Relaxed surfaces of CsAsSeS5 (Pmn21)

Miller indices refer to the conventional cell with roughly a = 7.7 Å, b = 8.2 Å, c = 7.6 Å. A slab's termination, or an adsorbate's site, needn't be the most stable one. Unless it was free, the lattice is the bulk crystal's, which may come from another functional.

A (112) slab (8 As, 8 Cs, 40 S and 8 Se atoms), relaxed in r2SCAN+rVV10 with the first 24 atoms held:
64
Lattice="11.1631 0 0 -0.4962 13.4714 0 0 0 29.7839" pbc="T T F"
S 7.91 5.987 12.547
S 8.351 12.178 12.916
S 4.081 5.161 13.132
S 8.9 9.054 13.582
Se 5.157 13.381 13.585
S 9.749 10.924 13.792
Cs 0.306 6.288 13.879
S 5.479 3.884 13.972
S 5.92 10.074 14.342
S 10.759 1.043 14.446
As 7.024 5.491 14.64
As 6.806 12.202 14.656
S 0.987 2.484 14.947
S 7.509 8.986 15.105
Cs 2.361 11.2 15.115
Se 8.673 4.059 15.338
S 2.577 1.371 15.675
S 3.017 7.562 16.044
S 9.911 0.545 16.26
S 3.567 4.438 16.71
Se -0.176 8.765 16.713
S 4.415 6.308 16.92
Cs 6.135 1.672 17.007
S -0.35 12.739 17.1
S 10.103 9.501 7.764
S 0.275 11.053 7.948
S 1.869 10.243 9
Cs 2.056 6.565 9.244
S 9.206 9.31 9.61
S 3.074 3.097 9.657
S 3.977 0.009 9.891
S 4.717 1.924 10.098
S 10.643 8.401 10.787
Se 0.059 4.077 10.942
Cs 5.655 10.729 10.998
S 1.028 0.677 11.138
As 0.945 10.186 11.143
S 4.928 5.644 11.31
As 1.84 2.81 11.632
S 2.312 13.205 11.579
S 6.34 7.083 11.749
Se 2.596 8.879 12.064
Cs 8.204 2.332 12.184
S 0.577 5.451 17.448
S 4.998 9.9 17.619
As 1.739 0.835 17.806
As 1.457 7.565 17.782
S 6.374 11.372 18.077
S 2.166 4.356 18.213
Cs 8.189 6.611 18.329
Se 2.867 12.791 18.319
S 7.929 10.268 18.905
S 8.809 3.068 19.182
Se 5.661 4.192 19.527
S 4.198 9.394 19.453
S 8.905 13.436 19.874
S 10.256 1.842 20.014
Cs 0.266 10.641 20.045
S 5.55 8.104 20.319
S 6.385 0.994 20.606
As 7.195 3.165 20.865
As 7.145 9.69 21.024
Se 8.932 8.332 21.4
S 7.477 13.391 21.365

A (112) slab (12 As, 12 Cs, 60 S and 12 Se atoms), relaxed in r2SCAN+rVV10 with the first 24 atoms held:
96
Lattice="11.1631 0 0 -0.4962 13.4714 0 0 0 36.04" pbc="T T F"
S 2.577 1.371 15.675
S 3.017 7.562 16.044
S 9.911 0.545 16.26
S 3.567 4.438 16.71
Se -0.176 8.765 16.713
S 4.415 6.308 16.92
Cs 6.135 1.672 17.007
S -0.35 12.739 17.1
S 0.586 5.458 17.47
S 4.93 9.899 17.574
As 1.69 0.875 17.768
As 1.473 7.586 17.784
S 6.32 11.339 18.075
S 2.176 4.37 18.233
Cs 8.191 6.584 18.243
Se 2.843 12.914 18.466
S 7.91 10.227 18.803
S 8.847 2.946 19.172
S 4.081 9.401 19.388
Se 5.653 4.149 19.841
S 8.9 13.294 19.838
S 10.245 1.692 20.048
Cs 0.306 10.528 20.135
S 5.479 8.123 20.228
S 0.126 9.635 6.972
S 1.632 10.935 7.483
S 9.862 9.859 8.439
S 2.577 9.973 9.062
Cs 1.888 6.395 9.339
S 3.072 2.962 9.621
S 3.774 13.438 9.933
S 4.839 1.951 9.965
S 10.565 8.796 10.064
S 5.293 5.655 10.595
As 1.061 10.281 10.819
S 6.862 6.93 11.023
Se 0.094 3.784 11.144
Cs 5.538 10.396 11.278
S 1.396 0.521 11.427
As 2.048 2.741 11.724
S 2.766 13.175 11.728
Se 2.209 8.818 12.173
Cs 8.027 2.174 12.256
S 4.175 5.574 12.336
S 8.044 5.825 12.319
S 8.434 11.991 12.859
S 9.296 8.906 13.21
S 10.085 10.812 13.299
S 5.164 4.221 13.54
Se 5.429 12.959 13.94
Cs 0.329 6.106 14.06
As 6.783 5.741 14.295
S 10.752 1.032 14.441
S 6.394 9.614 14.538
As 7.197 11.783 14.846
S 1.001 2.469 14.896
S 8.222 8.725 14.965
Cs 2.327 11.171 15.245
Se 8.261 4.28 15.253
S 6.409 0.84 20.567
S 10.739 5.304 20.685
As 7.291 2.961 20.921
As 7.038 9.705 20.919
S 0.986 6.74 21.163
S 7.494 13.222 21.344
Cs 2.888 1.953 21.474
Se 8.693 8.257 21.506
S 2.58 5.634 21.881
S 2.927 11.854 22.381
S 9.898 4.809 22.502
S 3.49 8.721 22.91
Se -0.199 13.04 22.896
S 4.369 10.578 23.158
S 0.154 3.55 23.327
Cs 6.138 5.888 23.417
S 0.498 9.712 23.701
S 5.469 0.687 23.887
As 1.732 5.128 24.023
As 1.354 11.829 24.081
S 6.838 2.165 24.342
S 2.107 8.624 24.429
Cs 8.136 10.895 24.537
Se 3.337 3.617 24.61
S 8.403 1.069 25.161
S 8.77 7.374 25.453
S 4.67 0.18 25.721
Se 5.634 8.487 25.823
S 9.385 4.271 26.119
S 10.244 6.149 26.24
Cs 0.726 1.46 26.278
S 5.536 12.371 26.585
S 6.383 5.286 26.949
As 7.181 7.475 27.159
As 7.635 0.48 27.281
Se 8.926 12.582 27.619
S 8.004 4.224 27.653

A (100) slab (4 As, 4 Cs, 20 S and 4 Se atoms), relaxed in r2SCAN+rVV10:
32
Lattice="7.5571 0 0 0 8.0671 0 0 0 31.4709" pbc="T T F"
S 2.424 4.462 7.785
S 2.677 2.422 7.992
S 1.318 5.03 9.424
As 4.274 2.393 9.69
Se 4.221 0.157 10.164
Cs 0.437 0.567 10.155
S 2.683 5.049 10.978
S 2.891 3.039 11.441
S 6.602 5.597 12.006
S 6.566 3.53 12.069
S 5.385 3.127 13.712
As 0.588 5.925 13.722
Cs 4.199 7.661 13.844
Se 0.444 0.146 13.856
S 6.676 3.395 15.305
S 6.727 5.457 15.502
S 2.948 2.61 15.969
S 2.897 4.672 16.165
Cs 0.42 0.406 17.627
Se 4.223 7.921 17.615
As 4.367 2.142 17.749
S 1.606 4.94 17.759
S 2.788 4.537 19.401
S 2.824 2.47 19.465
S 6.67 5.029 20.03
S 6.462 3.018 20.493
Cs 4.215 7.5 21.316
Se 0.442 7.911 21.307
As 0.496 5.674 21.781
S 5.096 3.037 22.047
S 6.455 5.645 23.479
S 6.203 3.605 23.686

A (100) slab (6 As, 6 Cs, 30 S and 6 Se atoms), relaxed in r2SCAN+rVV10:
48
Lattice="7.5571 0 0 0 8.0671 0 0 0 39.187" pbc="T T F"
S 2.313 4.439 7.717
S 2.578 2.407 7.983
S 1.219 5.052 9.349
As 4.194 2.444 9.667
Se 4.172 0.221 10.204
Cs 0.391 0.579 10.192
S 2.598 5.119 10.89
S 2.818 3.124 11.412
S 6.494 3.557 11.973
S 6.525 5.623 11.973
S 5.358 3.088 13.627
As 0.545 5.896 13.674
Se 0.41 0.111 13.9
Cs 4.173 7.618 13.877
S 6.685 3.31 15.197
S 6.724 5.366 15.466
S 2.91 2.483 15.892
S 2.894 4.551 15.979
As 4.398 2.096 17.642
S 1.692 4.942 17.612
Cs 0.449 0.393 17.679
Se 4.223 7.875 17.689
S 2.948 4.619 19.221
S 2.948 2.555 19.402
S 6.727 5.512 19.785
S 6.727 3.448 19.966
Se 0.444 0.192 21.498
As 0.62 5.971 21.545
Cs 4.228 7.674 21.508
S 5.471 3.125 21.575
S 6.672 3.516 23.208
S 6.688 5.584 23.295
S 2.946 2.701 23.721
S 2.906 4.757 23.99
Cs 0.395 0.449 25.31
Se 4.188 7.956 25.287
As 4.323 2.171 25.513
S 1.579 4.979 25.56
S 2.747 2.444 27.214
S 2.716 4.511 27.214
S 6.597 4.943 27.775
S 6.377 2.948 28.297
Cs 4.17 7.488 28.995
Se 0.393 7.846 28.984
As 0.415 5.623 29.52
S 4.998 3.015 29.838
S 6.357 5.66 31.204
S 6.091 3.628 31.47

A (110) slab (4 As, 4 Cs, 20 S and 4 Se atoms), relaxed in r2SCAN+rVV10 with the first 12 atoms held:
32
Lattice="7.5571 0 0 0 11.1631 0 0 0 27.8141" pbc="T T F"
S 2.812 11.017 12.06
Cs 0.305 8.306 12.221
S 6.591 4.747 12.719
Se 4.041 7.824 12.682
S 5.39 1.767 13.137
S 2.834 4.347 13.766
S 6.612 3.158 14.048
S 1.611 5.737 14.677
S 2.812 2.757 15.095
Se 0.262 10.843 15.133
Cs 4.084 10.361 15.593
S 6.591 7.65 15.754
S 2.73 10.096 8.164
S 1.559 0.361 9.072
S 2.772 8.551 9.545
Se 0.137 5.635 9.603
S 6.549 2.35 10.142
Cs 4.009 5.036 10.166
S 2.78 1.214 10.494
As 0.442 3.92 11.072
As 4.248 9.456 11.086
S 6.598 0.96 11.673
S 2.82 6.544 16.142
As 4.221 3.584 16.742
As 0.469 9.211 16.728
S 6.558 6.29 17.32
Cs 0.231 2.468 17.648
S 2.77 5.154 17.672
Se 3.916 1.869 18.211
S 6.551 10.116 18.269
S 5.338 7.143 18.742
S 6.509 8.571 19.65

A (010) slab (4 As, 4 Cs, 20 S and 4 Se atoms), relaxed in r2SCAN+rVV10:
32
Lattice="7.5571 0 0 0 7.7161 0 0 0 34.3187" pbc="T T F"
S 1.175 3.858 8.54
S 2.418 2.225 8.655
S 2.418 5.491 8.655
S 2.895 2.109 10.669
S 2.895 5.607 10.669
As 4.389 3.858 10.918
Se 0.257 0 12.831
Cs 0.485 3.858 12.752
Se 4.316 3.858 13.216
Cs 4.133 0 13.534
As 0.541 0 15.1
S 6.664 1.763 15.611
S 6.664 5.953 15.611
S 1.745 3.858 16.241
S 2.955 2.237 16.642
S 2.955 5.479 16.642
S 6.734 1.621 17.676
S 6.734 6.095 17.676
S 5.523 0 18.078
S 2.885 2.095 18.708
S 2.885 5.621 18.708
As 4.319 3.858 19.219
Cs 0.355 3.858 20.785
Se 0.537 0 21.103
Se 4.035 3.858 21.487
Cs 4.263 0 21.567
As 0.61 0 23.4
S 6.674 1.749 23.65
S 6.674 5.967 23.65
S 6.196 1.633 25.664
S 6.196 6.083 25.664
S 4.953 0 25.779

A (113) slab (10 As, 10 Cs, 50 S and 10 Se atoms), relaxed in r2SCAN+rVV10 with the first 35 atoms held:
80
Lattice="11.1631 0 0 4.8373 18.356 0 0 0 29.9668" pbc="T T F"
As 1.473 2.028 12.594
S 4.93 4.343 12.781
S 10.813 7.222 12.798
Cs 8.191 0.963 12.876
Cs 5.639 9.608 13.116
S 13.684 15.575 13.171
S 14.234 12.384 13.295
S 6.32 5.677 13.52
As 12.357 8.692 13.73
S 3.919 14.191 13.82
S 7.91 4.457 14.048
Se 10.491 16.647 14.035
Se 2.843 7.162 14.174
S 11.253 13.259 14.217
S 4.081 3.543 14.484
S 12.843 12.057 14.784
As 12.14 15.303 14.89
S 5.479 2.141 15.094
S 15.597 17.617 15.077
Cs 7.695 14.237 15.171
Cs 11.469 4.526 15.412
S 8.351 10.494 15.467
S 8.9 7.303 15.59
S 0.987 0.595 15.816
As 7.024 3.611 16.026
S 9.749 9.109 16.116
Se 5.157 11.566 16.331
S 7.414 17.731 16.343
Se 8.673 2.081 16.47
S 5.92 8.178 16.513
S 14.748 16.817 16.78
S 7.509 6.975 17.08
As 6.806 10.221 17.186
S 10.263 12.536 17.373
S 4.983 15.415 17.39
S 4.338 14.455 8.157
S 5.805 15.725 8.842
S 7.375 14.466 9.334
S 14.703 13.588 9.849
S 10.354 9.327 10.356
S 4.962 12.204 10.431
S 2.928 2.344 10.78
Cs 2.193 5.877 10.815
S 8.451 17.538 10.84
S 11.782 10.654 11
Cs 10.83 14.5 10.992
S 4.426 1.021 11.314
As 6.495 13.702 11.347
S 13.303 9.442 11.727
Se 10.932 3.365 11.875
S 5.481 18.329 11.875
Se 8.116 12.211 11.951
S 9.462 8.625 12.068
S 7.12 17.176 12.375
Cs 13.462 9.198 17.502
S 3.019 5.504 17.809
S 3.523 2.29 17.887
Cs 10.955 17.806 17.858
S 11.638 13.901 18.093
As 6.568 16.853 18.345
S 4.403 4.086 18.411
Se 10.955 6.49 18.483
Se 8.186 15.267 18.637
S 13.197 12.675 18.707
S 11.76 3.219 18.865
S 9.465 11.727 19.099
S 2.152 1.95 19.383
As 1.442 5.282 19.514
Cs 8.319 4.047 19.697
S 10.816 10.304 19.73
Cs 5.536 12.882 19.897
S 8.849 0.46 20.159
S 14.16 15.626 20.253
As 12.425 11.735 20.694
S 15.095 17.406 20.725
Se 5.774 1.657 20.758
Se 3.043 10.321 20.83
S 11.193 16.611 21.246
S 12.753 15.36 21.744
As 7.261 0.321 21.857

A (011) slab (4 As, 4 Cs, 20 S and 4 Se atoms), relaxed in r2SCAN+rVV10 with the first 10 atoms held:
32
Lattice="7.7161 0 0 0 11.0538 0 0 0 27.3633" pbc="T T F"
As 3.858 1.483 12.109
As 0 7.041 12.138
S 0 10.971 12.181
S 1.62 9.862 12.817
S 6.096 9.862 12.817
Se 3.858 3.303 13.504
Cs 0 3.404 13.658
S 3.858 7.071 13.705
S 2.238 6.509 14.854
S 5.478 6.509 14.854
S 3.858 1.196 8.175
S 2.223 0.669 9.302
S 5.493 0.669 9.302
Cs 3.858 5.372 10.409
Se 0 5.457 10.51
S 2.113 2.165 10.738
S 5.603 2.165 10.738
S 1.76 8.375 11.385
S 5.956 8.375 11.385
Cs 3.858 0.195 15.646
Se 0 0.349 15.963
S 2.107 8.055 16.227
S 5.609 8.055 16.227
S 1.745 3.107 16.99
S 5.971 3.107 16.99
As 0 1.796 17.738
S 0 5.75 17.698
As 3.858 7.488 17.665
S 1.64 4.668 18.343
S 6.076 4.668 18.343
Cs 0 9.211 18.89
Se 3.858 9.44 18.876

A (021) slab (6 As, 6 Cs, 30 S and 6 Se atoms), relaxed in r2SCAN+rVV10 with the first 25 atoms held:
48
Lattice="7.7161 0 0 0 17.1323 0 0 0 30.671" pbc="T T F"
S 2.238 9.617 12.655
S 5.478 9.617 12.655
S 1.758 5.825 13.53
S 5.958 5.825 13.53
As 0 4.328 13.813
Se 3.858 0.348 13.904
Cs 0 0.395 14.082
S 2.1 10.609 14.469
S 5.616 10.609 14.469
S 0 8.035 15.12
Cs 3.858 13.795 15.115
S 3.858 3.852 15.307
Se 0 13.918 15.253
S 1.62 6.78 15.364
S 6.096 6.78 15.364
As 3.858 9.541 15.555
S 2.238 2.95 16.213
S 5.478 2.95 16.213
S 1.758 16.29 17.089
S 5.958 16.29 17.089
As 0 14.793 17.372
Se 3.858 10.814 17.462
Cs 0 10.86 17.64
S 2.1 3.942 18.027
S 5.616 3.942 18.027
S 3.858 0.156 8.213
S 2.225 16.38 9.067
S 5.491 16.38 9.067
S 2.111 0.103 10.954
S 5.605 0.103 10.954
Cs 3.858 3.296 11.64
S 3.858 10.479 11.739
Se 0 3.36 11.754
As 3.858 16.163 12.02
Cs 3.858 7.177 18.535
S 0 1.364 18.687
S 1.639 0.126 18.911
S 6.077 0.126 18.911
Se 0 7.278 19.003
As 3.858 2.939 19.194
S 1.752 9.701 20.624
S 5.964 9.701 20.624
Cs 0 4.243 20.97
Se 3.858 4.386 20.975
As 0 8.265 21.079
S 0 12.203 21.741
S 1.633 11.041 22.202
S 6.084 11.041 22.202

A (122) slab (8 As, 8 Cs, 40 S and 8 Se atoms), relaxed in r2SCAN+rVV10 with the first 32 atoms held:
64
Lattice="11.0538 0 0 -5.1665 16.3881 0 0 0 30.3708" pbc="T T F"
S 8.033 9.118 12.593
Cs 0.203 7.323 12.795
S 3.201 9.659 13.091
As 1.875 11.567 13.206
S 5.805 11.581 13.247
Se -1.864 15.66 13.194
S 4.695 13.321 13.3
S 1.905 15.727 13.383
S 8.033 5.806 13.776
S 6.509 1.251 13.92
Se 0.363 3.72 14.179
S 4.695 10.27 14.391
S 3.201 5.704 14.505
As 7.371 7.924 14.477
Cs -1.763 12.078 14.638
S 1.343 14.588 15.01
S 8.033 1.852 15.19
Cs 0.203 0.057 15.392
S 3.201 2.393 15.688
As 1.875 4.301 15.803
S 5.805 4.315 15.844
Se -1.864 8.394 15.791
S 4.695 6.055 15.897
S 1.905 8.461 15.98
S 2.866 14.928 16.373
S 1.343 10.373 16.517
Se 6.251 12.842 16.776
S 4.695 3.004 16.987
As 7.371 0.658 17.074
S -1.965 14.826 17.101
Cs 9.291 4.812 17.234
S 1.343 7.322 17.607
S -3.528 14.086 7.998
S -3.905 16.065 8.401
S 6.617 13.028 9.512
S 2.555 0.138 9.959
Cs 0.216 14.292 10.469
S 7.051 6.612 10.759
S -3.144 13.259 11.113
S 6.531 8.531 11.284
Se 0.293 10.936 11.678
As -3.631 15.421 11.756
S 3.238 12.947 11.873
Cs 3.633 2.923 12.354
S 6.548 5.441 12.378
S 2.836 10.909 17.855
Cs 6.102 9.122 18.047
Se 9.273 1.035 18.285
S -2.058 11.557 18.325
S 0.614 13.38 18.434
As -3.33 13.475 18.41
S -0.448 15.155 18.467
S 2.876 7.575 18.968
Se 6.252 5.628 19.078
S -0.501 12.075 19.579
S -1.992 7.442 19.73
Cs 4.042 13.829 19.688
As 2.272 9.705 19.779
S 8.799 4.083 20.714
Se 4.186 10.342 20.837
S 0.547 5.771 20.9
As 7.584 6.054 20.889
S -0.411 7.584 21.066
S -0.642 4.461 21.954

A (102) slab (8 As, 8 Cs, 40 S and 8 Se atoms), relaxed in r2SCAN+rVV10 with the first 24 atoms held:
64
Lattice="8.0671 0 0 0 17.1832 0 0 0 30.6418" pbc="T T F"
S 4.936 12.624 13.28
S 5.574 6.446 13.435
S 3.506 6.58 13.394
S 2.493 14.731 13.586
S 4.561 14.616 13.666
Se 0.244 8.566 13.766
Cs 7.644 17.176 13.804
As 6.029 8.665 13.968
S 3.131 0.567 14.977
S 2.493 11.573 15.132
S 4.561 11.706 15.091
S 5.574 2.675 15.282
S 3.506 2.56 15.362
Cs 0.423 5.12 15.501
Se 7.823 13.692 15.463
As 2.038 13.791 15.665
S 4.936 5.694 16.674
S 5.574 16.699 16.829
S 3.506 16.833 16.787
S 2.493 7.801 16.979
S 4.561 7.686 17.059
Se 0.244 1.636 17.159
Cs 7.644 10.246 17.198
As 6.029 1.735 17.362
S 3.096 15.104 7.405
S 4.069 16.91 7.628
S 5.991 16.422 8.221
S 5.613 2.711 9.146
Cs 1.177 0.933 9.31
S 2.868 14.373 9.333
S 4.854 4.619 9.395
S 4.729 13.649 9.858
S 2.911 4.269 10.048
As 5.629 15.706 10.41
Se 7.827 15.156 10.724
Cs 7.828 6.407 10.814
S 5.801 1.984 11.072
S 3.18 7.456 11.542
S 3.931 1.334 11.652
S 3.575 9.459 11.807
S 5.649 9.526 11.829
As 3.165 3.469 12.242
Se 0.879 3.14 12.271
Cs 0.449 12.026 12.301
S 3.254 10.868 18.33
S 2.483 4.661 18.523
S 4.547 4.756 18.468
Se 7.796 6.683 18.675
S 3.61 12.868 18.714
S 5.687 12.944 18.768
As 1.97 6.881 19.064
Cs 0.477 15.4 19.133
S 3.63 9.934 20.126
S 4.933 16.003 20.124
S 5.684 9.743 20.212
Se 0.38 11.896 20.279
S 4.669 0.85 20.433
S 2.602 1.052 20.457
Cs 7.728 3.351 20.528
As 6.234 11.943 20.809
S 4.538 15.164 21.961
Se 7.876 0.164 22.137
S 2.479 15.127 22.099
As 2.049 0.183 22.562

A (102) slab (12 As, 12 Cs, 60 S and 12 Se atoms), relaxed in r2SCAN+rVV10 with the first 24 atoms held:
96
Lattice="8.0671 0 0 0 17.1832 0 0 0 37.4288" pbc="T T F"
S 4.936 5.694 16.674
S 5.574 16.699 16.829
S 3.506 16.833 16.787
S 2.493 7.801 16.979
S 4.561 7.686 17.059
Se 0.244 1.636 17.159
Cs 7.644 10.246 17.198
As 6.029 1.735 17.362
S 3.131 10.821 18.371
S 2.493 4.643 18.526
S 4.561 4.777 18.484
S 5.574 12.928 18.676
S 3.506 12.813 18.756
Se 7.823 6.763 18.856
Cs 0.423 15.373 18.895
As 2.038 6.862 19.058
S 4.936 15.947 20.067
S 5.574 9.77 20.222
S 3.506 9.903 20.181
S 2.493 0.871 20.373
S 4.561 0.757 20.453
Cs 7.644 3.317 20.591
Se 0.244 11.889 20.553
As 6.029 11.988 20.755
S 3.285 15.381 7.035
S 4.26 17.147 7.47
S 6.133 16.579 8.136
S 2.854 14.55 8.886
S 5.451 2.906 9.113
S 4.511 4.741 9.322
Cs 1.265 0.8 9.381
S 4.642 13.791 9.571
S 2.613 4.261 10.01
As 5.578 15.799 10.271
Se 7.686 15.091 10.816
S 2.887 7.776 10.853
S 5.752 2.228 11.056
Cs 7.411 6.106 11.055
S 3.577 9.714 11.054
S 5.551 9.456 11.639
S 3.928 1.516 11.71
As 2.979 3.586 12.227
Cs 0.598 11.808 12.29
Se 0.767 2.972 12.395
S 2.74 7.052 12.792
S 5.191 12.776 12.908
S 4.678 14.746 13.249
S 4.662 6.521 13.331
S 2.617 14.668 13.413
As 5.369 8.695 13.84
Se 7.646 8.349 13.929
Cs 7.661 16.99 14.005
S 5.036 11.902 14.766
S 3.139 0.534 14.96
S 3.01 11.515 14.987
S 5.59 2.645 15.222
S 3.522 2.544 15.272
Se 0.149 13.539 15.511
As 2.435 13.709 15.557
Cs 0.454 5.058 15.67
S 3.121 3.861 21.744
S 2.466 14.886 21.879
S 4.53 15.019 21.866
S 5.528 6.024 21.966
S 3.465 5.869 22.104
Se 7.792 17.017 22.13
Cs 0.454 8.482 22.396
As 1.987 17.095 22.45
S 3.543 2.951 23.544
S 4.913 9.047 23.485
S 5.611 2.865 23.559
Se 0.242 5.005 23.828
S 4.564 11.045 23.892
S 2.496 11.162 23.887
As 6.031 5.091 24.058
Cs 7.67 13.621 24.179
S 3.262 14.269 25.165
S 4.562 8.102 25.282
S 2.5 8.004 25.391
S 3.625 16.273 25.52
Se 7.823 10.054 25.583
S 5.699 16.342 25.619
Cs 0.474 1.608 25.858
As 2.004 10.22 25.963
S 4.907 2.245 26.865
S 3.6 13.368 26.989
S 5.649 13.166 27.12
S 4.589 4.268 27.164
S 2.519 4.412 27.231
Se 0.36 15.344 27.218
Cs 7.661 6.67 27.263
As 6.199 15.379 27.686
S 4.538 1.404 28.709
S 2.483 1.295 28.846
Se 7.831 3.477 28.896
As 2.002 3.521 29.33

A (211) slab (8 As, 8 Cs, 40 S and 8 Se atoms), relaxed in r2SCAN+rVV10 with the first 26 atoms held:
64
Lattice="11.0538 0 0 0.7208 13.4613 0 0 0 30.5126" pbc="T T F"
S 8.368 1.923 12.413
S 4.695 10.099 12.839
Cs 11.257 6.773 13.243
Se 5.53 0.117 13.295
S 9.862 3.015 13.345
S 6.509 5.038 14.006
As 7.041 1.53 14.283
S 10.971 1.565 14.308
As 7.371 8.236 14.267
S 1.343 11.414 14.513
S 8.033 6.104 14.921
Se 9.19 9.38 15.067
Cs 3.404 2.775 15.155
S 1.905 9.544 15.182
S 2.866 12.639 15.2
S 9.088 13.368 15.294
S 3.201 6.442 15.574
S 9.862 1.157 16
Cs 6.091 11.292 16.404
Se 0.363 4.636 16.456
S 4.695 7.534 16.506
S 1.343 9.557 17.168
As 1.875 6.049 17.445
As 2.204 12.756 17.428
S 5.805 6.084 17.47
S 6.509 2.472 17.674
S 1.175 2.533 7.442
S 1.475 0.623 8.15
S 2.392 3.709 8.65
Cs 3.381 7.306 9.193
S 3.243 10.921 9.169
S 0.448 0.574 9.938
S 4.814 11.898 10.1
Se 11.409 9.174 10.195
Cs 5.169 2.138 10.421
As 1.259 3.702 10.7
S 5.819 10.415 11.131
As 1.868 10.656 11.058
S 1.699 1.507 11.29
S 6.527 6.873 11.289
Se 2.991 4.71 11.816
S 7.041 5.004 12.011
S 8.044 8.089 12.007
S 3.084 9.017 12.137
Cs 9.348 11.663 12.24
Se 3.316 0.488 18.078
S 2.853 10.62 18.093
S 7.104 0.614 18.377
S 8.033 3.713 18.361
S 3.196 4.43 18.43
Cs 9.289 7.337 18.424
S 9.052 10.964 18.817
S 4.704 5.66 19.15
Se 6.267 9.14 19.305
Cs 0.217 2.235 19.497
S 10.61 11.95 19.774
S 6.64 0.676 20.381
As 7.582 10.503 20.584
As 7.613 3.902 20.676
S 11.602 10.441 20.77
Se 9.597 4.908 21.117
S 8.185 1.716 21.263
S 8.856 8.85 21.612
S 10.388 10.006 22.372

A (211) slab (12 As, 12 Cs, 60 S and 12 Se atoms), relaxed in r2SCAN+rVV10 with the first 27 atoms held:
96
Lattice="11.0538 0 0 0.7208 13.4613 0 0 0 36.8353" pbc="T T F"
S 3.201 6.442 15.574
S 9.862 1.157 16
Cs 6.091 11.292 16.404
Se 0.363 4.636 16.456
S 4.695 7.534 16.506
S 1.343 9.557 17.168
As 1.875 6.049 17.445
As 2.204 12.756 17.428
S 5.805 6.084 17.47
S 6.509 2.472 17.674
S 2.866 10.623 18.082
Se 3.303 0.438 18.228
S 7.071 0.602 18.343
Cs 9.291 7.294 18.316
S 8.033 3.697 18.362
S 3.201 4.426 18.456
S 9.088 10.961 18.735
S 4.695 5.677 19.161
Cs 0.203 2.35 19.565
Se 6.251 9.155 19.618
S 10.583 12.053 19.668
S 6.509 0.615 20.329
As 7.371 3.813 20.589
S 0.638 10.603 20.631
As 7.762 10.568 20.606
S 1.343 6.991 20.835
S 8.033 1.681 21.243
S 1.123 2.429 7.383
S 1.459 0.49 7.998
S 2.233 3.587 8.7
S 3.223 10.711 9.086
S 4.962 11.806 9.271
S 0.342 0.285 9.73
Cs 3.403 7.137 9.683
Cs 4.924 1.9 10.369
S 6.221 10.599 10.399
S 6.959 6.952 10.499
As 0.998 3.415 10.689
Se 0.691 9.267 10.856
S 1.474 1.197 11.192
S 7.157 4.997 11.157
As 2.323 10.825 11.258
S 8.149 8.037 11.801
Se 2.655 4.371 11.967
S 8.426 1.923 12.348
S 3.832 9.406 12.332
S 5.451 10.689 12.327
Cs 9.356 11.626 12.347
S 6.122 4.94 12.958
S 9.979 2.945 13.271
Se 5.53 0.257 13.423
Cs 11.092 6.66 13.489
As 6.962 7.973 13.826
S 10.99 1.456 14.292
As 7.082 1.74 14.257
S 7.423 5.74 14.342
S 1.346 11.383 14.467
Se 8.661 9.015 14.959
S 1.869 9.509 15.18
S 2.869 12.599 15.158
S 8.258 0.067 15.302
Cs 3.388 2.764 15.337
Se 9.205 4.975 21.298
S 1.898 5.115 21.511
S 2.837 8.223 21.576
S 9.083 8.942 21.587
Cs 4.162 11.835 21.617
S 3.12 2.028 22.002
S 10.572 10.186 22.308
Se 0.371 0.223 22.706
S 4.7 3.081 22.847
Cs 6.134 6.963 22.901
S 1.351 5.146 23.498
S 5.78 1.581 23.784
As 2.215 8.295 23.827
As 1.822 1.577 23.87
S 7.269 11.51 24.086
S 2.883 6.157 24.441
Se 4.027 9.515 24.486
Cs 9.273 2.904 24.657
S 8.788 12.768 24.745
S 7.895 9.663 24.783
S 3.893 13.414 24.823
S 9.089 6.512 25.226
S 4.696 1.192 25.487
Se 6.269 4.676 25.705
Cs 0.928 11.274 25.763
S 10.645 7.446 26.231
S 7.451 9.721 26.794
As 7.629 5.992 26.98
S 0.591 5.889 27.137
As 8.397 12.97 27.05
Se 9.671 0.526 27.433
S 8.991 10.788 27.654
S 8.893 4.292 27.938
S 10.452 5.382 28.735

A (120) slab (6 As, 6 Cs, 30 S and 6 Se atoms), relaxed in r2SCAN+rVV10 with the first 28 atoms held:
48
Lattice="7.5571 0 0 0 17.4135 0 0 0 31.3263" pbc="T T F"
S 6.591 10.963 12.59
Cs 0.305 17.291 12.608
As 0.488 12.732 13.001
Se 4.041 16.983 13.198
S 2.834 10.069 13.266
S 2.812 6.117 13.533
S 6.591 14.08 14.219
S 6.612 10.128 14.486
Se 0.262 3.214 14.553
As 4.266 7.464 14.751
Cs 4.084 2.905 15.144
S 2.812 9.233 15.162
S 2.834 14.035 15.339
S 5.39 11.39 15.569
S 1.611 15.645 15.757
S 6.612 12.999 15.987
S 6.591 0.388 16.164
Cs 0.305 6.716 16.182
As 0.488 2.157 16.576
Se 4.041 6.407 16.773
S 2.834 16.907 16.84
S 2.812 12.955 17.107
S 6.591 3.504 17.794
Se 0.262 10.052 18.128
S 6.612 16.966 18.061
As 4.266 14.302 18.325
Cs 4.084 9.743 18.719
S 2.812 16.072 18.736
S 2.61 0.518 8.262
S 1.39 2.064 8.844
S 2.609 3.343 9.894
S 2.819 16.782 9.977
Se 0.26 13.856 11.026
As 4.289 0.673 11.197
S 2.838 2.393 11.721
S 2.825 7.17 11.748
Cs 4.069 13.538 11.678
S 1.649 8.814 12.135
S 5.427 0.808 19.191
S 6.604 2.451 19.579
S 6.617 7.228 19.605
Cs 0.291 13.497 19.649
As 0.511 8.948 20.129
Se 4.039 13.179 20.3
S 6.597 10.253 21.349
S 6.387 6.278 21.432
S 5.169 7.557 22.482
S 6.388 9.103 23.064
